Relaxed structures: amorphous SiO2/HfO2 with an oxide layer of 50% Pr and 50% Sc

Each slab has the added oxide between SiO2 below and HfO2 above. Learned potentials melted, quenched and relaxed it. DFT then relaxed only its middle, for up to 12 steps.

A slab (Hf24O108Pr4Sc4Si24), relaxed in r2SCAN:
164
Lattice="10.5 0 0 0 10.5 0 0 0 30" pbc="T T F"
O 4.485 0.013 5.124
O 4.401 7.62 5.186
O 4.502 2.638 5.67
Si 3.951 9.093 5.723
O 2.312 8.982 5.764
O 3.802 5.15 5.866
Si 5.057 1.201 6.121
O 6.688 1.162 6.286
O 2.048 3.235 6.498
Si 3.596 3.694 6.514
Si 4.222 6.594 6.467
O 0.42 6.954 6.901
Si 1.615 8.083 6.973
O 10.227 4.294 7.123
O 8.996 0.065 7.173
O 5.656 6.439 7.21
O 4.698 9.013 7.186
O 8.428 6.353 7.399
O 2.917 7.122 7.382
Si 7.608 0.792 7.602
O 4.47 0.941 7.638
Si 0.862 3.185 7.598
Si 9.959 5.845 7.64
O 0.477 1.61 7.781
O 0.916 9.347 7.774
Si 10.395 0.1 8.035
O 4.059 3.789 8.062
Si 6.963 6.134 8.102
Si 5.059 10.08 8.334
O 6.933 4.547 8.392
O 8.03 2.126 8.473
O 6.671 10.283 8.501
O 1.39 3.783 9.025
O 10.378 5.914 9.188
Si 3.017 3.798 9.348
Si 7.532 3.408 9.37
O 6.906 6.965 9.503
O 4.289 9.804 9.715
O 10.188 10.493 9.718
O 3.239 5.29 9.95
O 8.867 4.005 10.188
O 3.369 2.576 10.283
O 6.508 2.972 10.49
Si 10.068 5.129 10.554
Si 6.341 7.305 10.977
O 6.113 8.867 11.176
Si 0.009 9.921 11.21
Si 4.786 9.797 11.286
Si 3.6 5.735 11.44
O 5.088 6.405 11.409
O 1.321 9.016 11.364
Sc 4.888 2.575 11.486
O 0.453 4.159 11.492
O 9.82 6.415 11.5
O 9.264 9.023 11.771
O 5.125 0.709 11.888
O 2.517 6.763 12.018
O 7.46 7.003 12.137
Sc 9.721 2.903 12.205
O 0.214 0.715 12.292
O 3.69 4.389 12.331
Si 9.03 7.512 12.325
O 3.743 9.037 12.258
Si 2.313 8.313 12.47
O 8.21 3.981 12.979
O 5.641 3.244 13.347
O 7.717 1.501 13.682
Si 7.169 3.048 13.793
Si 0.794 1.046 13.872
O 9.206 7.334 13.907
O 0.007 2.493 14.025
O 1.836 8.363 13.998
O 2.377 1.258 14.137
Hf 3.984 4.233 14.325
Pr 7.216 6.026 14.434
O 2.075 4.713 14.718
O 4.807 5.934 14.718
Si 7.409 0.59 15.021
O 7.481 9.496 14.973
O 0.238 0.203 15.127
O 7.231 3.676 15.299
O 5.999 1.035 15.67
O 4.244 2.828 15.784
Pr 3.17 7.59 15.818
Pr 9.587 8.689 15.792
Sc 9.923 2.412 16.049
Hf 3.053 1.236 16.053
Si 1.363 4.476 16.145
O 3.779 9.907 16.14
O 8.456 1.068 16.19
O 10.224 4.475 16.359
O 7.644 7.019 16.383
O 1.581 2.851 16.511
Sc 6.244 2.751 16.883
O 2.061 5.698 17.006
O 5.012 7.484 17.108
Pr 5.953 9.563 17.14
O 5.663 4.536 17.677
O 10.39 7.499 17.72
O 8.063 3.06 17.759
Hf 6.44 6.384 17.921
O 8.772 9.627 17.98
O 2.283 0.664 18.096
O 10.279 1.986 18.061
O 3.448 3.007 18.408
O 6.475 1.084 18.468
Hf 9.302 4.358 18.545
O 2.533 8.148 18.516
Hf 8.561 1.047 18.573
Hf 1.599 2.47 18.848
O 8.284 6.021 18.839
Hf 1.421 6.519 18.792
O 0.801 4.402 18.925
O 6.883 8.147 19.054
Hf 8.982 7.963 19.175
O 4.696 9.774 19.264
Hf 4.448 4.353 19.369
Hf 2.603 9.804 19.615
O 5.36 6.188 19.739
O 2.834 5.692 20.031
O 5.848 3.056 20.236
O 10.471 6.779 20.2
Hf 5.58 0.898 20.345
O 9.089 3.656 20.336
O 8.878 0.758 20.437
Hf 5.252 8.111 20.462
O 0.855 9.737 20.5
O 1.232 2.205 20.816
O 3.652 0.938 21.02
O 3.715 3.665 21.168
O 8.94 8.61 21.201
O 6.324 9.721 21.245
O 3.465 8.676 21.433
Hf 10.417 3.52 21.734
Hf 10.092 0.022 21.943
Hf 2.784 5.292 22.024
Hf 5.469 3.521 22.207
Hf 10.221 7.167 22.184
O 6.065 7.352 22.171
O 6.268 1.53 22.273
O 1.723 6.9 22.418
Hf 2.627 1.809 22.653
O 9.816 5.234 22.699
Hf 7.489 8.852 22.734
O 9.775 2.066 22.796
O 1.874 3.737 22.825
O 4.508 5.361 22.927
O 1.341 0.364 22.956
O 7.296 3.941 22.991
O 0.255 8.775 23.204
Hf 2.346 8.933 23.208
O 8.431 0.032 23.352
O 8.552 7.274 23.441
O 4.343 2.552 23.477
O 3.463 0.166 23.909
Hf 5.382 0.617 23.89
Hf 8.065 2.19 23.911
Hf 5.15 7.074 23.95
Hf 8.189 5.317 24.125
O 5.948 9.145 24.061
O 3.396 7.806 24.452
O 6.535 6.076 24.924
O 8.787 3.661 25.03
O 6.622 1.498 25.081

A slab (Hf24O108Pr4Sc4Si24), relaxed in r2SCAN:
164
Lattice="10.5 0 0 0 10.5 0 0 0 29" pbc="T T F"
O 0.985 2.749 5.205
O 1.237 5.369 5.331
O 4.037 5.784 5.403
O 2.121 0.061 5.579
O 10.129 0.573 5.58
O 2.299 7.861 5.557
O 9.185 4.072 5.787
Si 1.067 1.28 5.914
Si 0.334 4.105 5.902
O 6.572 4.59 5.891
Si 2.515 6.272 5.88
O 8.583 8.67 5.884
O 7.373 2.01 5.967
O 6.233 7.219 5.951
Si 5.492 5.781 6.217
Si 7.741 3.559 6.418
O 6.373 9.893 6.424
Si 1.964 9.177 6.454
Si 9.562 9.841 6.492
Si 7.108 8.425 6.583
Si 7.122 0.737 6.982
O 0.416 9.106 7.004
O 8.574 0.166 7.509
O 1.441 1.63 7.483
O 0.587 4.054 7.503
O 2.531 6.176 7.497
O 5.068 5.57 7.777
O 2.905 9.26 7.78
O 3.155 3.699 8.047
O 7.752 3.458 8.074
O 7.347 8.009 8.143
O 6.284 1.317 8.238
Si 1.657 3.068 8.219
Si 3.575 5.255 8.331
Si 6.742 2.627 9.048
O 5.511 3.551 9.419
Si 2.431 9.165 9.361
Si 7.872 7.904 9.65
O 1.51 7.855 9.724
O 9.468 8.081 9.678
O 1.496 10.473 9.706
O 1.438 3.133 9.812
O 3.763 5.385 9.933
O 7.531 6.394 10.164
O 3.636 9.153 10.437
O 9.467 0.572 10.52
O 7.28 2.086 10.456
Si 4.755 4.265 10.626
Si 0.213 7.904 10.698
O 7.197 8.931 10.718
O 9.581 3.088 10.846
Si 0.48 0.19 10.95
Si 8.658 1.813 11.197
Si 0.648 3.038 11.205
O 3.911 3.311 11.562
O 5.842 5.038 11.634
Si 7.219 5.901 11.657
O 10.471 6.643 11.657
O 0.326 9.233 11.662
O 1.042 1.523 11.782
Si 3.68 8.603 12.025
O 3.402 7.074 12.199
O 0.738 4.277 12.268
O 8.456 5.084 12.34
Si 6.758 8.805 12.29
O 5.199 9.114 12.443
Si 10.071 5.421 12.648
O 7.063 7.208 12.661
O 8.506 1.638 12.782
Pr 3.762 1.282 12.92
O 2.761 9.565 12.965
O 5.927 1.499 13.261
Pr 3.552 5.053 13.295
O 7.56 9.806 13.286
Si 7.324 0.962 13.724
O 2.822 2.95 14.106
O 10.059 5.736 14.207
O 5.202 5.68 14.79
O 0.895 0.451 14.958
Sc 2.167 9.387 15.013
Pr 7.494 5.84 15.09
O 2.527 5.979 15.065
O 3.571 0.589 15.298
O 7.712 1.031 15.272
Pr 9.369 9.895 15.548
Sc 1.994 2.03 15.577
O 0.717 8.182 15.759
O 4.04 8.418 15.77
Sc 0.766 5.823 15.894
O 8.041 7.91 15.887
O 7.763 3.821 15.953
O 0.852 3.703 16.282
Hf 4.102 6.439 16.279
Hf 4.425 10.047 16.811
O 2.278 9.746 17.305
Hf 7.611 2.578 17.37
O 6.061 6.609 17.385
O 6.295 9.48 17.416
O 9.467 1.326 17.512
O 5.708 1.43 17.525
O 9.944 6.455 17.454
O 2.257 6.753 17.521
O 3.902 4.869 17.555
O 2.44 1.974 17.725
Hf 7.579 8.033 17.824
O 9.459 9.123 17.763
Hf 0.876 8.223 17.898
Hf 0.375 2.88 18.05
Sc 4.415 2.985 18.317
O 6.338 3.808 18.402
O 9.085 3.804 18.411
O 4.214 9.843 18.848
Hf 9.42 0.115 19.245
Hf 6.082 0.213 19.246
Hf 2.44 0.406 19.152
O 0.975 4.424 19.162
Hf 5.763 5.544 19.195
Hf 2.68 5.609 19.229
Hf 9.68 5.561 19.202
O 0.81 9.648 19.403
O 7.721 1.519 19.543
O 7.765 6.548 19.455
O 7.694 9.43 19.505
O 0.64 1.626 19.667
O 0.757 6.943 19.67
O 4.241 6.898 19.663
O 4.224 1.593 19.759
O 4.169 4.3 19.848
O 2.477 0.461 21.327
O 5.986 0.464 21.325
O 9.487 0.464 21.32
O 2.475 5.713 21.329
O 5.984 5.718 21.325
O 9.482 5.717 21.331
O 2.48 2.985 21.527
O 5.983 2.989 21.517
O 9.481 2.991 21.519
O 2.49 8.238 21.524
O 5.989 8.241 21.515
O 9.492 8.239 21.523
Hf 0.729 1.871 21.81
Hf 4.232 1.873 21.812
Hf 7.734 1.873 21.806
Hf 0.739 7.121 21.817
Hf 4.239 7.124 21.81
Hf 7.739 7.124 21.811
Hf 2.481 4.456 22.912
Hf 5.984 4.458 22.906
Hf 9.481 4.457 22.912
Hf 2.49 9.707 22.912
Hf 5.992 9.706 22.907
Hf 9.492 9.709 22.908
O 0.733 0.495 23.282
O 4.235 0.497 23.28
O 7.743 0.497 23.276
O 0.727 3.304 23.339
O 4.235 3.308 23.337
O 7.731 3.307 23.335
O 0.733 5.746 23.289
O 4.231 5.748 23.278
O 7.73 5.75 23.284
O 0.743 8.554 23.344
O 4.245 8.556 23.339
O 7.738 8.557 23.337

A slab (Hf24O108Pr4Sc4Si24), relaxed in r2SCAN:
164
Lattice="10.5 0 0 0 10.5 0 0 0 29" pbc="T T F"
O 3.092 10.142 5.248
O 5.09 1.649 5.266
O 2.459 2.173 5.281
O 7.808 2.2 5.53
O 2.63 7.328 5.555
Si 3.602 1.123 5.751
O 10.441 2.784 5.845
O 6.095 4.151 5.792
O 2.141 4.635 5.939
O 9.418 0.23 6.009
Si 6.279 2.517 5.982
O 0.182 6.115 6.001
Si 3.26 8.761 6.098
Si 1.507 3.139 6.178
Si 9.194 1.832 6.307
Si 1.749 6.162 6.331
O 4.846 8.746 6.322
O 8.343 5.433 6.438
O 9.32 8.074 6.565
O 6.265 6.781 6.738
Si 6.777 5.261 6.782
Si 9.443 6.507 6.937
O 7.219 9.412 6.86
Si 8.832 9.543 6.961
Si 6.088 8.315 7.228
O 3.617 1.126 7.382
O 6.202 2.205 7.581
O 2.619 8.9 7.576
O 1.699 2.822 7.773
O 8.988 1.961 7.932
O 1.749 6.509 7.938
O 6.53 4.688 8.282
Si 3.077 2.262 8.409
O 4.138 3.494 8.509
O 9.324 9.931 8.46
O 9.465 6.393 8.568
Si 5.746 3.326 8.659
Si 2.61 7.685 8.65
O 5.972 8.357 8.861
Si 9.605 0.934 9.002
O 3.969 6.852 8.964
O 0.689 0.91 9.225
O 9.416 3.91 9.771
O 2.971 1.736 9.922
Si 9.561 5.539 9.925
Si 5.157 7.373 9.96
O 1.802 8.058 10
O 6.078 3.196 10.27
Si 1.565 1.309 10.547
O 9.084 1.404 10.521
O 0.618 5.679 10.463
O 4.457 8.479 10.947
Si 9.657 2.931 11.026
O 8.501 6.096 10.95
O 5.554 6.235 10.995
Si 1.205 7.033 11.094
O 0.772 2.59 11.272
O 1.564 0.138 11.58
O 6.027 10.36 11.653
Si 5.951 3.239 11.892
O 10.496 7.735 11.917
Pr 10.052 9.885 12.186
O 4.569 2.478 12.286
Si 5.048 9.198 12.251
O 7.098 2.206 12.396
O 9.261 3.575 12.433
O 2.139 6.746 12.382
Si 6.764 0.716 12.82
O 6.113 4.477 13.015
O 3.68 9.557 13.019
Pr 8.286 5.825 13.11
O 8.154 0.004 13.248
Pr 4.242 6.209 13.185
O 5.922 8.169 13.239
O 2.948 4.067 13.456
O 2.619 1.432 13.707
Si 3.72 2.659 13.655
Pr 0.755 3.507 13.825
Hf 0.771 7.379 13.963
O 1.167 9.554 13.955
Si 2.641 10.288 14.005
O 5.837 0.385 14.088
O 10.418 5.603 14.074
O 9.154 8.056 14.107
Sc 7.444 9.005 14.45
O 4.607 2.708 15.014
O 2.347 7.004 15.03
Sc 6.034 4.311 15.432
O 4.582 5.613 15.539
O 3.256 10.112 15.487
O 7.589 5.681 15.696
O 1.268 2.71 15.843
Sc 5.582 1.071 15.897
O 7.05 2.546 15.974
O 7.293 9.982 16.102
Sc 3.189 6.479 16.745
O 4.336 8.186 17.205
O 3.874 1.208 17.352
Hf 2.927 9.689 17.408
Hf 2.231 2.547 17.462
O 1.685 8.078 17.519
O 1.358 0.666 17.613
O 6.251 4.433 17.595
O 1.818 4.636 17.628
Hf 7.795 5.983 17.658
O 7.032 7.872 17.796
O 6.316 0.947 17.87
Hf 7.566 2.7 17.879
Hf 7.728 9.855 18.011
O 8.923 4.146 18.186
O 9.691 6.496 18.246
O 8.862 1.221 18.266
O 9.547 9.37 18.689
O 4.104 6.21 18.805
Hf 0.313 4.699 18.899
Hf 0.442 7.926 19.041
Hf 5.301 7.942 18.994
Hf 0.104 0.697 19.119
O 3.849 2.964 19.116
Hf 4.885 1.151 19.221
O 4.079 9.775 19.152
O 0.933 2.679 19.275
Hf 5.081 4.57 19.253
O 6.465 2.749 19.647
O 6.604 6.116 19.598
O 1.318 6.221 19.717
O 6.59 9.629 19.663
O 1.37 9.682 19.7
O 0.118 0.958 21.262
O 5.367 0.953 21.274
O 5.363 4.448 21.276
O 0.113 4.454 21.263
O 5.364 7.944 21.276
O 0.115 7.955 21.264
O 2.647 0.953 21.458
O 7.896 0.951 21.468
O 7.89 4.448 21.476
O 2.643 4.457 21.46
O 2.645 7.955 21.46
O 7.893 7.95 21.471
Hf 1.529 2.704 21.741
Hf 1.528 6.205 21.744
Hf 1.53 9.705 21.744
Hf 6.779 2.698 21.763
Hf 6.779 6.199 21.762
Hf 6.782 9.7 21.758
Hf 4.113 0.951 22.855
Hf 9.371 0.952 22.853
Hf 9.37 4.449 22.855
Hf 4.112 4.452 22.856
Hf 4.112 7.951 22.856
Hf 9.369 7.951 22.854
O 0.166 2.704 23.22
O 5.408 2.698 23.235
O 0.165 6.202 23.221
O 5.409 6.197 23.235
O 0.164 9.707 23.219
O 5.408 9.701 23.225
O 2.966 2.704 23.271
O 8.223 2.698 23.288
O 2.966 6.205 23.276
O 8.224 6.202 23.284
O 2.965 9.703 23.279
O 8.222 9.703 23.284

A slab (Hf24O108Pr4Sc4Si24), relaxed in r2SCAN:
164
Lattice="10.5 0 0 0 10.5 0 0 0 29" pbc="T T F"
O 4.387 8.602 5.13
O 2.157 7.042 5.27
O 7.006 9.18 5.295
O 1.742 9.541 5.348
O 4.971 0.527 5.54
O 9.665 8.575 5.557
Si 2.89 8.423 5.705
Si 5.517 9.542 5.846
O 10.315 5.756 5.949
O 5.868 2.868 5.984
O 2.182 4.626 6.009
O 10.125 0.453 6.077
O 7.888 6.806 6.053
Si 8.16 8.385 6.128
O 8.047 4.34 6.154
Si 1.388 6 6.247
Si 0.329 9.527 6.167
O 3.144 2.26 6.293
Si 4.702 1.822 6.451
O 0.4 2.81 6.468
Si 8.85 5.644 6.618
Si 1.938 3.24 6.772
Si 7.188 3.207 6.876
Si 9.874 1.693 7.049
O 8.286 2.009 7.032
O 3.113 8.473 7.322
O 5.635 9.435 7.46
O 8.072 8.752 7.723
O 0.643 9.047 7.705
O 1.496 6.551 7.779
O 4.987 1.571 8.044
O 8.966 5.626 8.242
Si 1.843 8.073 8.246
O 6.578 3.609 8.346
O 1.97 3.516 8.357
O 10.328 1.296 8.534
Si 6.776 9.222 8.587
Si 5.479 2.691 9.106
O 4.229 3.63 9.472
Si 2.709 3.23 9.743
O 2.311 8.202 9.773
Si 8.898 5.788 9.894
Si 0.512 1.522 9.98
O 2.156 1.712 10.059
O 6.63 9.486 10.063
O 10.448 5.602 10.326
O 8.3 7.248 10.348
O 5.899 1.958 10.441
O 10.378 2.907 10.533
O 2.106 4.257 10.83
O 8.177 4.646 10.849
O 0.131 0.244 10.863
Si 0.487 4.298 11.1
O 4.57 7.274 11.093
Si 3.052 7.877 11.195
Si 8.19 7.943 11.855
Si 5.473 2.314 11.985
O 2.199 6.801 12.039
O 8.546 9.559 12.018
O 4.264 3.301 12.23
O 6.195 5.449 12.165
O 3.055 9.177 12.2
Si 7.439 4.425 12.321
Si 9.98 10.343 12.283
Si 5.482 6.876 12.394
O 6.897 2.908 12.529
O 6.68 7.981 12.522
O 0.418 4.318 12.699
O 5.26 0.925 12.767
O 9.172 7.102 12.783
O 0.359 9.365 13.143
O 9.609 1.154 13.17
Pr 2.787 4.704 13.305
Sc 3.5 0.17 13.551
Sc 1.746 8.126 13.588
O 8.249 4.589 13.705
O 4.559 6.67 13.725
O 2.22 1.837 13.812
Sc 9.91 5.712 13.943
Pr 7.146 0.067 13.96
O 1.252 6.39 14.417
Hf 0.441 2.057 14.476
O 4.938 9.852 14.662
O 2.359 9.5 14.96
O 0.323 3.85 15.283
O 8.316 1.574 15.643
O 3.153 5.128 15.739
Sc 4.832 6.199 15.702
O 7.198 9.063 15.708
O 9.637 6.03 16.017
O 0.504 0.794 16.052
O 6.67 5.767 16.101
Pr 8.209 4.019 16.176
Hf 1.245 5.706 16.399
Hf 5.354 9.573 16.553
O 5.674 0.989 16.848
Hf 1.569 9.544 16.754
O 1.503 7.599 16.903
Hf 9.313 0.917 17.17
O 4.759 7.572 17.209
Pr 8.034 7.379 17.278
O 9.95 9.34 17.558
O 3.407 9.8 17.61
O 9.699 2.746 17.792
O 6.523 3.45 17.914
O 3.287 2.928 17.979
O 6.602 9.124 18.173
Hf 5.024 2.163 18.284
O 1.14 4.958 18.335
O 8.616 5.265 18.604
Si 4.798 7.1 18.801
O 1.32 0.226 18.889
O 3.672 5.979 18.979
O 8.62 0.551 19.142
O 6.255 6.432 19.061
Hf 10.065 3.96 19.311
Hf 2.869 4.223 19.399
Hf 6.859 4.539 19.542
O 4.959 0.567 19.614
Hf 10.256 9.559 19.585
Hf 3.077 9.919 19.593
Hf 6.956 10.125 19.709
O 4.542 8.335 19.878
O 4.927 3.462 20.015
O 1.299 3.161 20.136
O 1.44 8.531 20.082
O 8.423 8.603 20.065
O 8.316 3.242 20.155
O 3.116 4.44 21.711
O 6.618 4.437 21.71
O 10.116 4.439 21.71
O 3.123 9.685 21.706
O 6.617 9.689 21.709
O 10.124 9.69 21.706
O 3.119 1.912 21.897
O 6.615 1.911 21.901
O 10.117 1.914 21.904
O 3.117 7.16 21.907
O 6.621 7.159 21.898
O 10.113 7.163 21.904
Hf 1.368 3.029 22.19
Hf 4.866 3.031 22.192
Hf 8.365 3.029 22.192
Hf 1.366 8.276 22.189
Hf 4.87 8.277 22.191
Hf 8.366 8.279 22.189
Hf 3.12 0.441 23.288
Hf 6.616 0.443 23.292
Hf 10.118 0.441 23.29
Hf 3.114 5.691 23.297
Hf 6.617 5.693 23.294
Hf 10.112 5.691 23.295
O 1.371 1.587 23.713
O 4.865 1.592 23.72
O 8.365 1.592 23.719
O 1.365 4.395 23.666
O 4.864 4.399 23.667
O 8.365 4.399 23.665
O 1.361 6.838 23.719
O 4.87 6.84 23.718
O 8.363 6.843 23.725
O 1.371 9.646 23.661
O 4.871 9.648 23.663
O 8.371 9.652 23.657

A slab (Hf24O108Pr4Sc4Si24), relaxed in r2SCAN:
164
Lattice="10.5 0 0 0 10.5 0 0 0 29" pbc="T T F"
O 1.002 2.716 5.303
O 2.278 7.878 5.324
O 2.104 0.169 5.365
O 9.487 4.816 5.42
O 1.642 5.239 5.431
O 3.65 2.209 5.568
O 10.461 9.365 5.627
Si 0.465 4.179 5.845
Si 2.14 1.703 5.918
Si 1.547 9.244 5.907
O 4.192 6.049 6.01
Si 2.596 6.413 6.029
O 9.032 7.354 6.011
O 7.857 9.764 5.973
O 6.905 5.936 6.068
O 5.622 3.816 6.167
O 6.033 1.217 6.34
Si 8.516 5.862 6.281
Si 9.152 8.893 6.439
Si 4.952 2.414 6.516
Si 5.515 5.344 6.683
Si 6.982 0.121 7.042
O 0.287 3.91 7.435
O 1.738 9.137 7.51
O 2.01 1.713 7.554
O 2.138 6.531 7.584
O 8.753 5.523 7.845
O 6.092 9.52 7.872
O 8.085 0.843 8.025
O 4.447 2.524 8.066
O 9.304 9.105 8.074
O 5.449 5.414 8.319
O 3.814 0.083 8.434
Si 2.284 7.912 8.407
Si 9.769 4.477 8.535
Si 3.244 1.565 8.596
O 3.886 8.082 8.655
Si 4.805 9.402 8.843
Si 8.864 10.318 9.066
O 8.979 3.283 9.261
O 0.152 5.163 9.723
O 1.384 7.744 9.745
O 10.213 0.3 9.839
Si 5.986 5.716 9.826
O 6.644 7.219 9.765
O 9.2 7.442 10.137
O 7.81 9.648 10.117
O 3.121 1.709 10.207
O 6.982 4.532 10.27
O 4.864 9.813 10.463
Si 7.763 8.069 10.593
Si 8.137 3.468 10.655
Si 0.16 7.655 10.774
O 2.171 10.032 10.873
Si 3.607 0.264 11
O 4.865 5.742 10.989
Si 0.604 10.454 11.179
Si 0.086 4.945 11.336
O 7.874 2.097 11.362
O 9.131 4.316 11.738
O 0.058 8.996 11.723
O 1.226 4.058 11.922
O 0.237 6.486 11.927
O 0.574 1.177 12.201
O 7.53 8.05 12.167
Sc 2.272 2.527 12.277
O 4.044 3.583 12.265
O 4.031 0.8 12.422
Si 4.664 5.064 12.469
Pr 6.149 9.974 13.178
O 3.669 6.051 13.303
O 5.963 4.835 13.441
Pr 9.014 2.079 13.491
O 6.678 1.746 13.777
Pr 9.248 7.6 13.828
Sc 4.643 2.376 13.921
O 8.727 10.072 13.902
O 5.124 8.202 13.97
O 2.603 2.466 14.193
Si 4.126 7.098 14.481
O 4.757 0.719 15.056
O 10.468 2.965 15.127
O 2.791 7.785 15.098
O 0.128 6.491 15.307
Hf 6.481 4.917 15.428
O 7.914 6.331 15.392
Si 8.409 10.013 15.532
O 7.794 3.344 15.607
O 6.793 9.988 15.604
O 5.16 3.243 15.745
O 4.767 6.205 15.74
Hf 6.533 1.608 15.835
Hf 1.808 2.815 15.981
O 9.103 8.674 16.012
O 8.646 1.033 16.073
Hf 1.775 6.639 16.382
O 1.879 4.653 16.69
Hf 9.403 2.932 16.963
Hf 9.23 6.746 16.993
Pr 4.311 9.871 16.968
O 3.134 1.845 17.181
O 0.596 1.874 17.402
O 9.408 4.823 17.54
O 6.275 4.899 17.547
O 0.512 7.689 17.56
O 5.849 8.227 17.64
O 5.781 1.3 17.7
O 3.1 7.494 17.871
Hf 4.887 6.448 17.967
Hf 4.514 3.07 18.196
O 3.723 4.904 18.491
O 8.2 2.691 18.572
O 2.761 10.038 18.618
O 8.241 6.848 18.713
O 8.152 10.029 18.75
Hf 1.72 1.292 19.11
Sc 7.492 4.675 19.18
Hf 1.599 8.374 19.197
Hf 7.057 8.437 19.241
Hf 7.103 1.101 19.292
Sc 1.857 4.573 19.396
O 3.155 2.68 19.546
O 0.606 3.032 19.733
O 5.937 3.059 19.68
O 1.008 6.436 19.741
O 5.825 6.551 19.716
O 0.563 10.036 19.729
O 5.789 10.029 19.764
O 7.087 1.252 21.346
O 7.09 4.758 21.349
O 1.84 1.256 21.358
O 1.843 4.753 21.365
O 1.84 8.248 21.358
O 7.088 8.25 21.353
O 4.56 1.244 21.547
O 9.815 1.254 21.548
O 9.815 8.252 21.546
O 4.565 4.747 21.555
O 9.816 4.751 21.552
O 4.563 8.245 21.553
Hf 0.433 3.002 21.847
Hf 5.676 2.996 21.83
Hf 0.434 6.502 21.843
Hf 5.682 6.497 21.841
Hf 0.431 10.001 21.838
Hf 5.677 9.997 21.836
Hf 3.096 1.243 22.943
Hf 8.343 1.251 22.932
Hf 3.099 4.744 22.948
Hf 8.343 4.751 22.935
Hf 3.095 8.243 22.944
Hf 8.346 8.251 22.935
O 1.804 2.996 23.322
O 7.051 3.003 23.298
O 1.803 6.503 23.32
O 7.053 6.502 23.314
O 1.804 10 23.31
O 7.052 10.007 23.304
O 4.247 2.991 23.366
O 9.491 3 23.368
O 4.247 6.493 23.371
O 9.493 6.503 23.362
O 4.247 9.993 23.368
O 9.493 10.001 23.361

A slab (Hf24O108Pr4Sc4Si24), relaxed in r2SCAN:
164
Lattice="10.5 0 0 0 10.5 0 0 0 29" pbc="T T F"
O 3.56 4.599 5.155
O 1.228 3.155 5.358
O 6.222 5.467 5.409
O 5.62 2.829 5.481
O 1.014 5.761 5.508
O 0.452 0.403 5.752
Si 5.069 4.354 5.801
Si 2.032 4.522 5.807
O 8.871 6.285 5.823
O 6.392 0.08 5.866
O 6.923 8.059 5.93
O 0.21 8.219 6.013
Si 7.275 6.494 6.164
Si 0.953 1.858 6.319
Si 10.4 6.647 6.309
Si 6.131 1.59 6.433
Si 7.186 9.444 6.745
Si 10.399 9.663 6.685
O 2.431 1.623 6.928
O 8.786 9.761 6.855
O 7.603 1.926 6.992
O 10.278 2.245 7.373
O 4.848 4.446 7.408
O 2.263 4.556 7.419
O 5.017 1.381 7.587
O 8.531 4.134 7.748
O 7.056 6.276 7.755
Si 8.781 2.547 7.88
O 0.083 6.417 7.919
Si 3.51 1.493 8.12
O 0.661 9.747 8.131
O 6.623 9.384 8.28
Si 3.548 4.322 8.377
Si 7.683 5.137 8.686
O 3.064 0.186 8.93
O 3.448 2.837 9.025
Si 1.806 9.626 9.309
O 3.727 5.515 9.438
O 8.583 2.034 9.451
Si 10.401 6.036 9.456
O 6.603 4.448 9.595
O 2.639 8.295 9.569
O 0.915 4.835 9.828
O 8.844 5.592 9.773
Si 7.022 9.171 9.847
O 8.632 8.797 9.947
Sc 4.101 7.225 10.311
O 0.163 7.231 10.483
O 5.923 8.199 10.464
O 0.681 9.741 10.604
O 7.067 0.126 10.705
Si 7.946 1.485 10.837
Si 9.981 8.643 10.859
Si 1.373 4.163 11.205
O 0.573 2.758 11.278
Sc 7.284 4.62 11.374
O 2.92 3.921 11.526
O 7.121 2.561 11.715
O 9.15 1.134 11.971
O 5.424 4.518 12.001
O 7.711 6.302 12.224
O 3.741 6.494 12.209
Si 3.897 4.919 12.369
O 0.917 5.157 12.425
O 9.387 8.47 12.422
Si 10.306 2.153 12.556
Si 8.561 7.216 13.193
Sc 5.688 2.95 13.327
O 9.6 3.503 13.292
O 0.882 1.481 13.539
Si 0.014 4.889 13.709
Pr 7.659 10.207 13.816
O 5.586 1.056 13.926
O 3.941 4.296 13.918
O 9.568 6.174 13.993
O 7.548 7.95 14.218
O 6.842 3.919 14.437
O 9.476 0.33 14.804
Si 0.557 0.576 14.908
Pr 5.637 6.102 14.927
O 1.496 9.778 15.005
O 0.616 4.477 15.126
Si 5.309 0.643 15.508
O 4.71 9.65 15.474
Pr 8.686 3.894 15.87
O 6.891 0.777 16.042
Pr 2.738 3.59 15.962
O 3.765 7.168 15.963
Sc 2.929 8.999 16.091
O 0.827 1.596 16.165
O 4.197 1.616 16.215
O 7.42 5.777 16.335
O 4.618 4.864 16.742
O 8.972 2.539 17.787
O 2.103 5.133 17.821
Hf 3.915 6.375 17.845
O 2.423 10.354 17.808
O 9.47 5.127 17.898
O 2.148 7.735 17.889
O 9.336 0.025 17.967
O 5.822 7.347 18.039
O 9.387 7.687 18.023
O 5.662 10.295 18.037
Hf 7.453 0.988 18.145
O 5.826 2.368 18.131
O 2.382 2.459 18.099
Hf 7.722 6.476 18.149
Hf 0.6 1.073 18.161
Hf 4.087 1.108 18.36
Hf 0.538 6.37 18.424
O 7.387 4.867 19.34
O 4.118 4.88 19.449
Hf 9.246 3.693 19.462
Hf 2.32 3.847 19.542
Hf 5.747 8.873 19.494
Hf 2.341 9.002 19.525
Hf 9.306 9.096 19.506
Hf 5.761 3.683 19.577
O 0.627 10.141 19.668
O 7.512 10.098 19.655
O 0.413 2.363 19.799
O 0.546 4.912 19.848
O 4.003 10.149 19.84
O 3.973 7.598 19.873
O 4.027 2.38 20.019
O 7.601 2.351 19.98
O 0.571 7.617 20.009
O 7.578 7.626 19.961
O 2.278 3.5 21.63
O 5.781 3.503 21.627
O 9.272 3.506 21.631
O 2.294 8.749 21.623
O 5.788 8.753 21.623
O 9.28 8.754 21.629
O 2.283 0.974 21.819
O 5.787 0.977 21.818
O 9.285 0.976 21.821
O 2.287 6.222 21.822
O 5.787 6.224 21.825
O 9.287 6.228 21.832
Hf 0.534 2.09 22.112
Hf 4.035 2.091 22.107
Hf 7.535 2.095 22.11
Hf 0.539 7.337 22.112
Hf 4.038 7.34 22.109
Hf 7.535 7.343 22.115
Hf 2.284 4.754 23.215
Hf 5.783 4.754 23.215
Hf 9.282 4.755 23.219
Hf 2.289 10.002 23.207
Hf 5.788 10.005 23.207
Hf 9.286 10.007 23.212
O 0.536 0.649 23.638
O 4.036 0.653 23.632
O 7.538 0.656 23.635
O 0.528 3.458 23.585
O 4.034 3.46 23.582
O 7.528 3.462 23.587
O 0.538 5.9 23.645
O 4.033 5.903 23.64
O 7.533 5.905 23.644
O 0.544 8.708 23.579
O 4.042 8.711 23.58
O 7.532 8.713 23.587
